Relaxed crystal structures

Mg2NiGa (Fm-3m), relaxed in r2SCAN:
{"group": "Fm-3m", "cell": {"a": 6.306}, "sites": [["Mg", "8c", 0.25, 0.25, 0.25], ["Ni", "4a", 0, 0, 0], ["Ga", "4b", 0.5, 0.5, 0.5]]}

NiGa3 (Cmmm), relaxed in r2SCAN:
{"group": "Cmmm", "cell": {"a": 4.001, "b": 11.669, "c": 2.692}, "sites": [["Ni", "2a", 0, 0, 0], ["Ga", "2c", 0.5, 0, 0.5], ["Ga", "4j", 0, 0.1797, 0.5]]}

NiGa3 (P4/mmm), relaxed in r2SCAN:
{"group": "P4/mmm", "cell": {"a": 2.758, "c": 7.773}, "sites": [["Ni", "1a", 0, 0, 0], ["Ga", "1b", 0, 0, 0.5], ["Ga", "2h", 0.5, 0.5, 0.203]]}

Ni2ZrGa (R-3m), relaxed in r2SCAN:
{"group": "R-3m", "cell": {"a": 4.22, "c": 10.892}, "sites": [["Ga", "3a", 0, 0, 0], ["Zr", "3b", 0, 0, 0.5], ["Ni", "6c", 0, 0, 0.2634]]}

Ti2Ni3Ga (P-3m1), relaxed in r2SCAN:
{"group": "P-3m1", "cell": {"a": 4.162, "c": 5.125}, "sites": [["Ga", "1a", 0, 0, 0], ["Ti", "2d", "1/3", "2/3", 0.2999], ["Ni", "1b", 0, 0, 0.5], ["Ni", "2d", "1/3", "2/3", 0.7814]]}
